Relaxed structures from a DFT study of these cases:
- (dimethylamino)trimethylsilane adsorbed on α-cristobalite SiO2(101) with 4.9 NH2 per nm²
- the reaction N-H* + SiMe3(NMe2) → N-SiMe3* + HNMe2 (SiMe3(NMe2) = (dimethylamino)trimethylsilane) on α-cristobalite SiO2(101) with 4.9 NH2 per nm²

They can include metastable forms and reference structures, such as a clean host or a free molecule. Learned potentials proposed many of the starting structures, and made any amorphous part.

A slab (C5H39N9O56Si33), relaxed in r2SCAN+rVV10 with the first 40 atoms held:
142
Lattice="12.8567 0 0 -2.0524 12.6918 0 0 0 30" pbc="T T F"
H 7.08 2.814 6
H 3.353 5.987 6
H -0.375 9.16 6
H 8.755 12.333 6
H 1.73 0.184 6.474
H 10.859 3.357 6.474
H 7.132 6.53 6.474
H 3.405 9.703 6.474
O 5.86 1.102 7.332
O 2.133 4.275 7.332
O 11.262 7.448 7.332
O 7.535 10.621 7.332
Si 6.589 2.542 7.355
Si 2.862 5.715 7.355
Si -0.866 8.888 7.355
Si 8.264 12.061 7.355
Si 2.254 0.294 7.843
O 9.266 0.518 7.774
Si 11.383 3.467 7.843
O 5.539 3.691 7.774
Si 7.656 6.64 7.843
O 1.812 6.864 7.774
Si 3.929 9.813 7.843
O 10.942 10.037 7.774
O 0 2.816 7.898
O 9.129 5.989 7.898
O 5.402 9.162 7.898
O 1.675 12.335 7.898
Si 5.232 0.017 8.345
O 2.383 1.84 8.29
Si 1.505 3.19 8.345
O 11.512 5.013 8.29
Si 10.634 6.363 8.345
O 7.785 8.186 8.29
Si 6.907 9.536 8.345
O 4.058 11.358 8.29
O 7.806 2.577 8.414
O 4.078 5.75 8.414
O 0.351 8.923 8.414
O 9.48 12.096 8.414
Si 10.778 11.239 8.85
Si 9.103 1.719 8.853
O 10.408 2.672 8.866
Si 5.376 4.892 8.852
O 6.681 5.845 8.866
Si 1.649 8.065 8.853
O 2.954 9.018 8.865
O -0.774 12.192 8.866
O 5.266 0.661 9.821
O 1.543 3.821 9.826
O 10.666 6.997 9.827
O 6.943 10.173 9.825
O 10.566 10.672 10.348
O 8.898 1.153 10.354
O 5.172 4.325 10.351
O 1.447 7.505 10.357
Si 4.662 0.409 11.29
O 0.155 2.168 11.326
Si 0.937 3.584 11.296
O 9.298 5.34 11.334
Si 10.07 6.761 11.302
O 5.577 8.509 11.324
Si 6.343 9.934 11.298
O 1.852 11.671 11.297
O -0.088 4.785 11.631
O 5.314 11.126 11.648
O 3.63 1.598 11.65
O 9.045 7.958 11.653
Si -1.714 10.841 11.849
Si 9.46 1.315 11.862
Si 5.737 4.489 11.858
Si 2.012 7.67 11.865
O 10.935 0.673 11.983
O 7.213 3.85 11.979
O 3.489 7.033 11.985
O -0.243 10.195 11.962
O 9.571 2.867 12.31
O 5.844 6.04 12.307
O 2.107 9.217 12.325
O -1.608 12.391 12.3
O 5.859 0.435 12.376
Si 12.456 1.079 12.386
O 2.132 3.604 12.383
Si 8.732 4.251 12.39
O 11.273 6.787 12.383
Si 5.011 7.428 12.389
O 7.541 9.959 12.383
Si 1.275 10.611 12.382
Si 3.438 2.736 12.797
Si -0.283 5.907 12.789
Si 8.845 9.093 12.799
Si 5.108 12.257 12.797
O 8.469 0.523 12.871
O 4.747 3.691 12.864
O 1.03 6.857 12.869
O 10.154 10.051 12.866
N -0.188 1.735 13.949
N 5.233 8.092 13.947
N 1.456 11.299 13.927
N 8.944 4.911 13.952
H 1.314 12.303 14.005
H -0.382 2.726 14.074
H 8.751 5.902 14.076
H 5.053 9.087 14.061
N 3.191 2.01 14.319
N -0.544 5.158 14.3
N 8.607 8.367 14.324
N 4.842 11.52 14.313
H -1.04 8.911 14.439
H 2.222 1.901 14.594
H 11.339 5.078 14.573
H 7.637 8.266 14.602
H 3.864 11.427 14.57
H 12.306 1.213 14.733
H 8.581 4.39 14.737
H 4.84 7.591 14.731
H 0.975 10.824 14.694
H 3.772 2.283 15.095
H 0.043 5.402 15.081
H 0.295 7.977 15.094
H 9.189 8.654 15.095
H 5.404 11.804 15.099
C -0.547 8.61 15.369
H 2.802 9.105 15.379
H -1.642 11.014 15.422
H -1.265 8 15.944
N -0.09 9.78 16.105
H 2.329 7.611 16.194
C 2.585 8.661 16.354
C -1.177 10.706 16.367
H 2.07 11.901 16.77
H -0.809 11.602 16.869
H 3.501 8.688 16.95
H 10.889 10.264 16.996
Si 1.231 9.609 17.225
C 1.838 11.321 17.667
H 2.752 11.247 18.262
H 1.115 11.886 18.259
H 0.363 7.7 18.563
C 0.729 8.705 18.788
H -0.068 9.236 19.315
H 1.568 8.6 19.48

A slab (C5H39N9O56Si33), relaxed in r2SCAN+rVV10 with the first 40 atoms held:
142
Lattice="12.8567 0 0 -2.0524 12.6918 0 0 0 30" pbc="T T F"
H 7.08 2.814 6
H 3.353 5.987 6
H -0.375 9.16 6
H 8.755 12.333 6
H 1.73 0.184 6.474
H 10.859 3.357 6.474
H 7.132 6.53 6.474
H 3.405 9.703 6.474
O 5.86 1.102 7.332
O 2.133 4.275 7.332
O 11.262 7.448 7.332
O 7.535 10.621 7.332
Si 6.589 2.542 7.355
Si 2.862 5.715 7.355
Si -0.866 8.888 7.355
Si 8.264 12.061 7.355
Si 2.254 0.294 7.843
O 9.266 0.518 7.774
Si 11.383 3.467 7.843
O 5.539 3.691 7.774
Si 7.656 6.64 7.843
O 1.812 6.864 7.774
Si 3.929 9.813 7.843
O 10.942 10.037 7.774
O 0 2.816 7.898
O 9.129 5.989 7.898
O 5.402 9.162 7.898
O 1.675 12.335 7.898
Si 5.232 0.017 8.345
O 2.383 1.84 8.29
Si 1.505 3.19 8.345
O 11.512 5.013 8.29
Si 10.634 6.363 8.345
O 7.785 8.186 8.29
Si 6.907 9.536 8.345
O 4.058 11.358 8.29
O 7.806 2.577 8.414
O 4.078 5.75 8.414
O 0.351 8.923 8.414
O 9.48 12.096 8.414
Si 9.105 1.721 8.851
O 10.409 2.674 8.866
Si 5.375 4.892 8.852
O 6.681 5.845 8.865
Si 1.649 8.065 8.853
O 2.953 9.018 8.865
Si 10.778 11.238 8.852
O -0.774 12.192 8.866
O 5.261 0.653 9.825
O 1.539 3.825 9.825
O 10.664 6.999 9.825
O 6.945 10.171 9.823
O 8.91 1.163 10.355
O 5.168 4.329 10.352
O 1.446 7.499 10.354
O 10.57 10.671 10.352
Si 4.653 0.422 11.296
O 0.145 2.18 11.323
Si 0.931 3.595 11.297
O 9.286 5.344 11.325
Si 10.061 6.765 11.297
O 5.556 8.522 11.324
Si 6.331 9.942 11.291
O 1.818 11.697 11.326
O 3.632 1.625 11.639
O -0.091 4.798 11.636
O 9.035 7.964 11.643
O 5.306 11.143 11.617
Si 9.454 1.332 11.868
Si 5.729 4.502 11.86
Si 2.004 7.672 11.864
Si -1.726 10.843 11.86
O 10.929 0.696 12.022
O 7.202 3.855 11.982
O 3.478 7.032 11.996
O -0.255 10.198 11.988
O 9.556 2.88 12.331
O 5.842 6.054 12.301
O 2.109 9.225 12.302
O -1.618 12.396 12.298
O 5.848 0.441 12.381
Si 12.462 1.092 12.394
O 2.123 3.613 12.387
Si 8.717 4.268 12.393
O 11.257 6.789 12.384
Si 5.001 7.437 12.39
O 7.526 9.965 12.379
Si 1.266 10.607 12.388
Si 3.435 2.75 12.796
Si -0.293 5.92 12.794
Si 8.832 9.094 12.792
Si 5.098 12.254 12.787
O 8.45 0.536 12.86
O 4.737 3.714 12.87
O 1.01 6.881 12.873
O 10.134 10.058 12.871
N -0.142 1.75 13.949
N 8.92 4.945 13.946
N 5.227 8.103 13.948
N 1.482 11.267 13.947
H -0.317 2.743 14.085
H 8.75 5.942 14.056
H 5.06 9.1 14.068
H 1.314 12.262 14.074
N 3.202 2.007 14.314
N -0.542 5.166 14.305
N 8.578 8.357 14.31
N 4.877 11.495 14.294
H 3.902 11.373 14.549
H 2.23 1.904 14.587
H 11.341 5.056 14.57
H 7.601 8.25 14.565
H 10.267 0.248 14.735
H 12.387 1.23 14.749
H 7.305 2.058 14.701
H 8.54 4.441 14.734
H 4.853 7.595 14.736
H 1.123 10.751 14.737
H 7.763 11.249 14.838
H 3.775 2.308 15.086
H 0.018 5.458 15.09
H 9.131 8.665 15.094
H 5.419 11.876 15.067
H 10.249 2.602 15.233
C 8.035 12.127 15.436
C 7.127 2.036 15.779
H 6.262 1.388 15.946
H 8.978 11.894 15.96
H 6.847 3.047 16.097
C 10.079 2.529 16.31
N 6.972 12.469 16.365
Si 8.623 1.431 16.732
H 9.9 3.545 16.677
H 6.405 10.472 16.691
H 11.001 2.173 16.777
C 6.672 11.371 17.264
H 7.53 11.11 17.903
H 5.831 11.613 17.913
C 8.239 1.566 18.561
H 7.319 1.044 18.835
H 8.103 2.616 18.831
H 9.047 1.167 19.177

A slab (C5H39N9O56Si33), relaxed in r2SCAN+rVV10 with the first 40 atoms held:
142
Lattice="12.8567 0 0 -2.0524 12.6918 0 0 0 30" pbc="T T F"
H 7.08 2.814 6
H 3.353 5.987 6
H -0.375 9.16 6
H 8.755 12.333 6
H 1.73 0.184 6.474
H 10.859 3.357 6.474
H 7.132 6.53 6.474
H 3.405 9.703 6.474
O 5.86 1.102 7.332
O 2.133 4.275 7.332
O 11.262 7.448 7.332
O 7.535 10.621 7.332
Si 6.589 2.542 7.355
Si 2.862 5.715 7.355
Si -0.866 8.888 7.355
Si 8.264 12.061 7.355
Si 2.254 0.294 7.843
O 9.266 0.518 7.774
Si 11.383 3.467 7.843
O 5.539 3.691 7.774
Si 7.656 6.64 7.843
O 1.812 6.864 7.774
Si 3.929 9.813 7.843
O 10.942 10.037 7.774
O 0 2.816 7.898
O 9.129 5.989 7.898
O 5.402 9.162 7.898
O 1.675 12.335 7.898
Si 5.232 0.017 8.345
O 2.383 1.84 8.29
Si 1.505 3.19 8.345
O 11.512 5.013 8.29
Si 10.634 6.363 8.345
O 7.785 8.186 8.29
Si 6.907 9.536 8.345
O 4.058 11.358 8.29
O 7.806 2.577 8.414
O 4.078 5.75 8.414
O 0.351 8.923 8.414
O 9.48 12.096 8.414
Si 9.104 1.719 8.853
O 10.408 2.673 8.866
Si 5.376 4.892 8.852
O 6.68 5.847 8.866
Si 1.649 8.066 8.85
O 2.954 9.019 8.866
Si 10.778 11.238 8.854
O -0.774 12.191 8.866
O 5.27 0.653 9.824
O 1.536 3.829 9.824
O 10.651 7.011 9.82
O 6.941 10.179 9.82
O 8.907 1.15 10.354
O 5.177 4.326 10.353
O 1.446 7.501 10.35
O 10.578 10.672 10.357
Si 4.675 0.41 11.299
O 0.188 2.147 11.321
Si 0.947 3.575 11.299
O 9.321 5.333 11.335
Si 10.081 6.761 11.303
O 5.597 8.512 11.337
Si 6.353 9.942 11.297
O 1.858 11.675 11.324
O 3.643 1.6 11.649
O 5.315 11.126 11.648
O -0.099 4.749 11.664
O 9.035 7.933 11.686
Si 9.476 1.312 11.86
Si 5.749 4.487 11.858
Si 2.022 7.658 11.854
Si -1.706 10.834 11.863
O 10.952 0.673 11.982
O 7.227 3.852 11.971
O 3.503 7.029 11.958
O -0.23 10.195 11.977
O 9.583 2.862 12.309
O 5.856 6.038 12.308
O 11.307 6.805 12.349
O 2.12 9.205 12.32
O -1.601 12.381 12.318
O 5.875 0.44 12.379
Si 12.472 1.076 12.391
O 2.153 3.609 12.372
Si 8.747 4.246 12.389
Si 5.019 7.422 12.385
O 7.568 9.987 12.36
Si 1.29 10.597 12.39
Si 3.452 2.737 12.796
Si -0.273 5.901 12.796
Si 8.849 9.096 12.802
Si 5.123 12.258 12.798
O 8.487 0.517 12.87
O 4.764 3.689 12.867
O 1.045 6.848 12.858
O 10.167 10.035 12.878
N -0.167 1.745 13.946
N 1.504 11.267 13.945
N 8.964 4.899 13.95
N 5.221 8.076 13.95
H -0.303 2.744 14.077
H 8.794 5.89 14.092
H 5.033 9.067 14.08
H 1.329 12.262 14.063
N 3.203 2.001 14.315
N -0.517 5.197 14.329
N 8.575 8.386 14.338
H -0.246 8.537 14.255
N 4.871 11.519 14.315
H 11.357 4.981 14.487
H 7.589 8.191 14.499
H 2.227 1.902 14.575
H 3.895 11.414 14.574
H 12.328 1.24 14.742
H 8.635 4.375 14.748
H 4.857 7.552 14.733
H 1.138 10.756 14.735
H 3.756 2.317 15.096
H -0.192 5.788 15.094
H 11.116 8.107 15.061
H 8.947 8.887 15.132
H 5.427 11.823 15.098
C -0.754 8.543 15.223
H 1.836 8.174 15.272
H -0.887 9.597 15.524
N 0.002 7.767 16.197
C 1.382 8.218 16.268
H 9.933 6.689 16.423
H 1.476 9.257 16.63
H 10.879 5.267 16.863
H 1.965 7.58 16.933
C 10.553 6.251 17.21
Si -0.844 7.329 17.657
H 10.661 9.401 17.96
H 9.917 6.101 18.086
H 0.808 5.563 18.225
C 11.388 8.85 18.562
C 0.331 6.387 18.761
H -0.65 9.536 18.797
H 1.119 7.023 19.172
H 10.9 8.584 19.503
H -0.215 5.959 19.606

A slab (C5H39N9O56Si33), relaxed in r2SCAN+rVV10 with the first 40 atoms held:
142
Lattice="12.8567 0 0 -2.0524 12.6918 0 0 0 30" pbc="T T F"
H 7.08 2.814 6
H 3.353 5.987 6
H -0.375 9.16 6
H 8.755 12.333 6
H 1.73 0.184 6.474
H 10.859 3.357 6.474
H 7.132 6.53 6.474
H 3.405 9.703 6.474
O 5.86 1.102 7.332
O 2.133 4.275 7.332
O 11.262 7.448 7.332
O 7.535 10.621 7.332
Si 6.589 2.542 7.355
Si 2.862 5.715 7.355
Si -0.866 8.888 7.355
Si 8.264 12.061 7.355
Si 2.254 0.294 7.843
O 9.266 0.518 7.774
Si 11.383 3.467 7.843
O 5.539 3.691 7.774
Si 7.656 6.64 7.843
O 1.812 6.864 7.774
Si 3.929 9.813 7.843
O 10.942 10.037 7.774
O 0 2.816 7.898
O 9.129 5.989 7.898
O 5.402 9.162 7.898
O 1.675 12.335 7.898
Si 5.232 0.017 8.345
O 2.383 1.84 8.29
Si 1.505 3.19 8.345
O 11.512 5.013 8.29
Si 10.634 6.363 8.345
O 7.785 8.186 8.29
Si 6.907 9.536 8.345
O 4.058 11.358 8.29
O 7.806 2.577 8.414
O 4.078 5.75 8.414
O 0.351 8.923 8.414
O 9.48 12.096 8.414
Si 9.103 1.719 8.852
O 10.408 2.672 8.866
Si 5.376 4.892 8.851
O 6.681 5.845 8.866
Si 1.649 8.066 8.852
O 2.953 9.019 8.865
Si 10.777 11.238 8.852
O -0.774 12.191 8.865
O 5.269 0.655 9.823
O 1.539 3.823 9.827
O 10.668 6.996 9.827
O 6.94 10.178 9.822
O 8.898 1.154 10.352
O 5.169 4.326 10.351
O 1.449 7.505 10.355
O 10.569 10.672 10.352
Si 4.663 0.408 11.292
O 0.161 2.173 11.334
Si 0.94 3.591 11.301
O 9.295 5.338 11.329
Si 10.066 6.76 11.299
O 5.576 8.499 11.304
Si 6.338 9.927 11.293
O 1.833 11.681 11.307
O 3.633 1.602 11.639
O -0.078 4.793 11.648
O 9.04 7.956 11.644
O 5.306 11.116 11.652
Si 9.462 1.316 11.86
Si 5.739 4.489 11.856
Si 2.016 7.675 11.861
Si -1.721 10.836 11.858
O 10.938 0.677 11.979
O 7.214 3.849 11.972
O 3.488 7.033 11.989
O -0.247 10.193 11.972
O 9.57 2.866 12.312
O 5.836 6.035 12.314
O 2.117 9.225 12.315
O -1.61 12.388 12.303
O 5.857 0.429 12.38
Si 12.458 1.078 12.388
O 2.142 3.612 12.384
Si 8.731 4.251 12.388
O 11.262 6.784 12.386
Si 5.014 7.434 12.391
O 7.536 9.957 12.377
Si 1.271 10.606 12.38
Si 3.442 2.731 12.791
Si -0.286 5.922 12.798
Si 8.838 9.086 12.796
Si 5.11 12.253 12.797
O 8.471 0.519 12.865
O 4.756 3.679 12.863
O 1.019 6.884 12.869
O 10.146 10.044 12.869
N 8.936 4.913 13.95
N 5.243 8.103 13.937
N 1.476 11.288 13.93
N -0.187 1.735 13.952
H 5.08 9.101 14.045
H 1.278 12.279 14.047
H -0.395 2.722 14.077
H 8.74 5.903 14.076
N 3.188 1.997 14.31
N -0.537 5.191 14.317
N 8.583 8.346 14.311
N 4.861 11.527 14.321
H 3.666 5.205 14.5
H 2.215 1.913 14.584
H 11.351 5.109 14.605
H 7.606 8.243 14.568
H 3.888 11.433 14.593
H 12.314 1.207 14.736
H 8.584 4.388 14.737
H 4.859 7.594 14.736
H 1.138 10.767 14.726
H 2.332 6.278 14.89
H 3.769 2.272 15.085
H 0.072 5.406 15.089
H 9.143 8.641 15.095
H 5.434 11.818 15.097
H 2.531 8.934 15.209
C 3.101 5.642 15.329
H 5.682 5.249 15.777
H 2.614 4.81 15.865
H 1.187 8.057 15.945
N 3.988 6.418 16.183
C 2.093 8.628 16.163
C 5.118 5.629 16.639
H 1.793 9.529 16.705
H 5.261 9.191 16.807
H 4.81 4.76 17.242
H 5.796 6.236 17.241
Si 3.332 7.678 17.186
C 4.732 8.812 17.685
H 4.338 9.671 18.234
H 5.462 8.324 18.335
H 1.68 6.329 18.468
C 2.502 7.002 18.726
H 3.207 6.441 19.345
H 2.089 7.804 19.344

A slab (C5H39N9O56Si33), relaxed in r2SCAN+rVV10 with the first 40 atoms held:
142
Lattice="12.8567 0 0 -2.0524 12.6918 0 0 0 30" pbc="T T F"
H 7.08 2.814 6
H 3.353 5.987 6
H -0.375 9.16 6
H 8.755 12.333 6
H 1.73 0.184 6.474
H 10.859 3.357 6.474
H 7.132 6.53 6.474
H 3.405 9.703 6.474
O 5.86 1.102 7.332
O 2.133 4.275 7.332
O 11.262 7.448 7.332
O 7.535 10.621 7.332
Si 6.589 2.542 7.355
Si 2.862 5.715 7.355
Si -0.866 8.888 7.355
Si 8.264 12.061 7.355
Si 2.254 0.294 7.843
O 9.266 0.518 7.774
Si 11.383 3.467 7.843
O 5.539 3.691 7.774
Si 7.656 6.64 7.843
O 1.812 6.864 7.774
Si 3.929 9.813 7.843
O 10.942 10.037 7.774
O 0 2.816 7.898
O 9.129 5.989 7.898
O 5.402 9.162 7.898
O 1.675 12.335 7.898
Si 5.232 0.017 8.345
O 2.383 1.84 8.29
Si 1.505 3.19 8.345
O 11.512 5.013 8.29
Si 10.634 6.363 8.345
O 7.785 8.186 8.29
Si 6.907 9.536 8.345
O 4.058 11.358 8.29
O 7.806 2.577 8.414
O 4.078 5.75 8.414
O 0.351 8.923 8.414
O 9.48 12.096 8.414
Si 9.104 1.721 8.851
O 10.409 2.673 8.865
Si 5.375 4.892 8.851
O 6.68 5.847 8.866
Si 1.648 8.066 8.85
O 2.954 9.017 8.866
Si 10.778 11.238 8.852
O -0.773 12.191 8.866
O 5.268 0.645 9.828
O 1.541 3.825 9.826
O 10.674 7.005 9.821
O 6.935 10.164 9.83
O 5.169 4.322 10.348
O 1.431 7.501 10.348
O 8.906 1.161 10.353
O 10.574 10.671 10.352
Si 4.659 0.419 11.3
O 0.169 2.162 11.323
Si 0.938 3.586 11.298
O 9.286 5.343 11.298
Si 10.063 6.762 11.288
O 5.542 8.527 11.338
Si 6.333 9.94 11.306
O 1.838 11.687 11.338
O 3.635 1.621 11.63
O -0.091 4.78 11.643
O 9.038 7.961 11.632
O 5.325 11.147 11.661
Si 9.469 1.334 11.86
Si 5.737 4.486 11.853
Si 1.999 7.66 11.853
Si -1.719 10.834 11.86
O 10.939 0.686 11.993
O 7.212 3.846 11.971
O 3.473 7.011 11.954
O -0.244 10.192 11.981
O 9.576 2.886 12.31
O 5.847 6.042 12.29
O 2.118 9.21 12.306
O -1.612 12.385 12.306
O 5.85 0.453 12.392
Si 12.465 1.081 12.391
O 2.132 3.609 12.387
Si 8.729 4.268 12.376
O 11.256 6.778 12.377
Si 4.989 7.411 12.371
O 7.528 9.948 12.395
Si 1.275 10.594 12.392
Si 3.439 2.74 12.794
Si -0.296 5.91 12.794
Si 8.84 9.081 12.793
Si 5.105 12.285 12.807
O 8.472 0.543 12.86
O 4.746 3.7 12.865
O 1.011 6.869 12.866
O 10.146 10.039 12.867
N -0.166 1.747 13.947
N 8.932 4.966 13.917
H 8.756 5.963 14.018
N 5.175 8.048 13.952
N 1.484 11.248 13.956
H -0.333 2.745 14.058
H 4.819 8.988 14.084
H 1.314 12.244 14.074
N 3.196 1.994 14.305
N -0.552 5.172 14.31
N 8.593 8.323 14.301
N 4.811 11.667 14.356
H 2.229 1.901 14.596
H 11.33 5.082 14.576
H 7.624 8.242 14.589
H 3.866 11.377 14.575
H 12.287 1.251 14.728
H 8.577 4.468 14.72
H 4.863 7.464 14.716
H 1.09 10.742 14.736
H 7.723 12.16 14.761
H 8.022 2.165 14.936
H 5.521 11.205 14.899
H 3.806 2.216 15.075
H 0.019 5.451 15.092
H 9.193 8.563 15.073
H 10.406 2.817 15.277
H 9.261 12.025 15.605
C 8.181 11.892 15.717
H 8.021 10.82 15.87
C 7.926 2.185 16.032
H 7.134 1.484 16.297
H 7.593 3.19 16.329
C 10.223 2.776 16.361
N 9.164 1.85 16.708
H 9.968 3.795 16.685
H 11.158 2.503 16.856
H 5.161 12.006 17.041
Si 9.545 0.218 17.144
C 5.937 12.107 17.802
H 11.785 0.674 18.171
H 6.165 11.108 18.18
C 10.833 0.254 18.502
H 5.522 12.689 18.628
H 8.984 11.929 18.847
H 10.489 0.836 19.36

A slab (C5H39N9O56Si33), relaxed in r2SCAN+rVV10 with the first 40 atoms held:
142
Lattice="12.8567 0 0 -2.0524 12.6918 0 0 0 30" pbc="T T F"
H 7.08 2.814 6
H 3.353 5.987 6
H -0.375 9.16 6
H 8.755 12.333 6
H 1.73 0.184 6.474
H 10.859 3.357 6.474
H 7.132 6.53 6.474
H 3.405 9.703 6.474
O 5.86 1.102 7.332
O 2.133 4.275 7.332
O 11.262 7.448 7.332
O 7.535 10.621 7.332
Si 6.589 2.542 7.355
Si 2.862 5.715 7.355
Si -0.866 8.888 7.355
Si 8.264 12.061 7.355
Si 2.254 0.294 7.843
O 9.266 0.518 7.774
Si 11.383 3.467 7.843
O 5.539 3.691 7.774
Si 7.656 6.64 7.843
O 1.812 6.864 7.774
Si 3.929 9.813 7.843
O 10.942 10.037 7.774
O 0 2.816 7.898
O 9.129 5.989 7.898
O 5.402 9.162 7.898
O 1.675 12.335 7.898
Si 5.232 0.017 8.345
O 2.383 1.84 8.29
Si 1.505 3.19 8.345
O 11.512 5.013 8.29
Si 10.634 6.363 8.345
O 7.785 8.186 8.29
Si 6.907 9.536 8.345
O 4.058 11.358 8.29
O 7.806 2.577 8.414
O 4.078 5.75 8.414
O 0.351 8.923 8.414
O 9.48 12.096 8.414
Si 9.104 1.721 8.852
O 10.41 2.673 8.866
Si 5.375 4.892 8.853
O 6.681 5.845 8.866
Si 1.649 8.064 8.853
O 2.953 9.019 8.865
Si 10.778 11.238 8.851
O -0.774 12.192 8.866
O 5.256 0.661 9.82
O 1.539 3.825 9.825
O 10.665 7.003 9.824
O 6.942 10.173 9.823
O 10.574 10.668 10.35
O 8.905 1.169 10.358
O 5.171 4.327 10.354
O 1.449 7.497 10.353
Si 4.664 0.423 11.296
O 0.167 2.173 11.335
Si 0.941 3.594 11.3
O 9.304 5.329 11.313
Si 10.066 6.759 11.297
O 5.571 8.504 11.32
Si 6.338 9.929 11.293
O 1.843 11.692 11.332
O -0.087 4.79 11.643
O 5.295 11.113 11.634
O 3.631 1.612 11.654
O 9.032 7.946 11.654
Si 9.46 1.324 11.869
Si 5.736 4.494 11.862
Si 2.011 7.666 11.862
Si -1.718 10.837 11.857
O 10.938 0.693 12
O 7.211 3.853 11.982
O 3.485 7.026 11.992
O -0.242 10.199 11.98
O 5.844 6.044 12.309
O 2.119 9.219 12.301
O -1.612 12.389 12.297
O 5.879 0.458 12.358
Si 12.466 1.084 12.394
O 9.552 2.869 12.351
O 2.14 3.621 12.382
Si 8.726 4.268 12.392
O 11.264 6.785 12.379
Si 5.008 7.429 12.391
O 7.538 9.961 12.374
Si 1.278 10.601 12.386
Si 3.441 2.746 12.8
Si -0.288 5.917 12.797
Si 8.839 9.089 12.796
Si 5.107 12.244 12.784
O 8.473 0.505 12.86
O 4.751 3.699 12.876
O 1.017 6.877 12.872
O 10.148 10.044 12.865
N 8.932 4.972 13.932
N 5.233 8.096 13.945
N 1.494 11.254 13.949
N -0.162 1.73 13.958
H 8.793 5.975 14.025
H -0.33 2.725 14.088
H 5.095 9.095 14.075
H 1.334 12.249 14.081
N 3.201 2.008 14.322
N -0.535 5.171 14.311
N 8.593 8.357 14.319
N 4.857 11.499 14.298
H 3.873 11.29 14.456
H 2.224 1.86 14.558
H 7.877 2.293 14.642
H 11.347 5.058 14.574
H 7.616 8.248 14.569
H 12.302 1.216 14.734
H 8.552 4.498 14.738
H 4.872 7.59 14.741
H 1.128 10.738 14.736
H 7.986 12.365 14.744
H 6.241 1.685 14.798
H 3.706 2.382 15.111
H 0.018 5.477 15.096
H 9.126 8.709 15.099
H 5.214 12.036 15.086
H 10.172 2.695 15.233
C 7.093 2.078 15.367
H 6.771 3.023 15.835
C 7.993 12.21 15.826
H 7.477 11.264 16.014
H 9.033 12.084 16.148
N 7.55 1.109 16.347
C 10.132 2.52 16.311
H 5.646 0.275 16.648
Si 9.235 0.935 16.745
H 11.164 2.482 16.671
H 9.658 3.389 16.776
C 6.48 0.692 17.23
H 6.077 1.529 17.822
H 4.766 12.615 17.924
C 9.385 0.606 18.583
H 10.437 0.637 18.878
H 6.951 12.314 18.864
H 8.852 1.354 19.173

A slab (H24N8O56Si32), relaxed in r2SCAN+rVV10 with the first 40 atoms held:
120
Lattice="12.8567 0 0 -2.0524 12.6918 0 0 0 30" pbc="T T F"
H 7.08 2.814 6
H 3.353 5.987 6
H -0.375 9.16 6
H 8.755 12.333 6
H 1.73 0.184 6.474
H 10.859 3.357 6.474
H 7.132 6.53 6.474
H 3.405 9.703 6.474
O 5.86 1.102 7.332
O 2.133 4.275 7.332
O 11.262 7.448 7.332
O 7.535 10.621 7.332
Si 6.589 2.542 7.355
Si 2.862 5.715 7.355
Si -0.866 8.888 7.355
Si 8.264 12.061 7.355
Si 2.254 0.294 7.843
O 9.266 0.518 7.774
Si 11.383 3.467 7.843
O 5.539 3.691 7.774
Si 7.656 6.64 7.843
O 1.812 6.864 7.774
Si 3.929 9.813 7.843
O 10.942 10.037 7.774
O 0 2.816 7.898
O 9.129 5.989 7.898
O 5.402 9.162 7.898
O 1.675 12.335 7.898
Si 5.232 0.017 8.345
O 2.383 1.84 8.29
Si 1.505 3.19 8.345
O 11.512 5.013 8.29
Si 10.634 6.363 8.345
O 7.785 8.186 8.29
Si 6.907 9.536 8.345
O 4.058 11.358 8.29
O 7.806 2.577 8.414
O 4.078 5.75 8.414
O 0.351 8.923 8.414
O 9.48 12.096 8.414
Si 9.103 1.719 8.852
O 10.408 2.673 8.866
Si 5.376 4.892 8.852
O 6.681 5.845 8.866
Si 1.648 8.065 8.852
O 2.954 9.018 8.865
Si 10.778 11.238 8.852
O -0.774 12.192 8.866
O 5.267 0.655 9.824
O 1.54 3.826 9.824
O 10.667 7 9.825
O 6.942 10.173 9.824
O 8.899 1.155 10.353
O 5.171 4.328 10.353
O 1.444 7.502 10.353
O 10.573 10.673 10.352
Si 4.664 0.419 11.296
O 0.159 2.175 11.326
Si 0.937 3.593 11.297
O 9.292 5.346 11.328
Si 10.066 6.766 11.298
O 5.565 8.518 11.326
Si 6.339 9.939 11.297
O 1.84 11.69 11.324
O 3.639 1.617 11.641
O -0.086 4.794 11.64
O 9.042 7.965 11.643
O 5.314 11.136 11.642
Si 9.464 1.322 11.86
Si 5.737 4.496 11.86
Si 2.009 7.67 11.86
Si -1.718 10.842 11.858
O 10.938 0.681 11.98
O 7.211 3.854 11.979
O 3.484 7.028 11.98
O -0.244 10.2 11.977
O 9.572 2.874 12.305
O 5.844 6.047 12.305
O 2.116 9.221 12.306
O -1.609 12.395 12.301
O 5.862 0.443 12.381
Si 12.458 1.085 12.386
O 2.134 3.614 12.382
Si 8.731 4.257 12.387
O 11.265 6.789 12.382
Si 5.004 7.431 12.387
O 7.537 9.963 12.381
Si 1.276 10.604 12.385
Si 3.44 2.745 12.794
Si -0.287 5.92 12.794
Si 8.842 9.094 12.795
Si 5.114 12.265 12.794
O 8.473 0.53 12.87
O 4.747 3.702 12.869
O 1.02 6.877 12.871
O 10.149 10.051 12.869
N -0.186 1.745 13.947
N 8.943 4.918 13.947
N 5.216 8.094 13.947
N 1.482 11.272 13.944
H -0.377 2.736 14.069
H 8.754 5.91 14.069
H 5.031 9.087 14.067
H 1.307 12.268 14.055
N 3.187 2.005 14.31
N -0.542 5.177 14.308
N 8.591 8.354 14.311
N 4.861 11.524 14.31
H 2.214 1.91 14.58
H 11.341 5.086 14.578
H 7.618 8.261 14.582
H 3.887 11.424 14.576
H 12.304 1.226 14.732
H 8.577 4.4 14.733
H 4.85 7.578 14.733
H 1.09 10.769 14.728
H 3.765 2.278 15.089
H 0.036 5.444 15.088
H 9.166 8.636 15.089
H 5.429 11.81 15.091
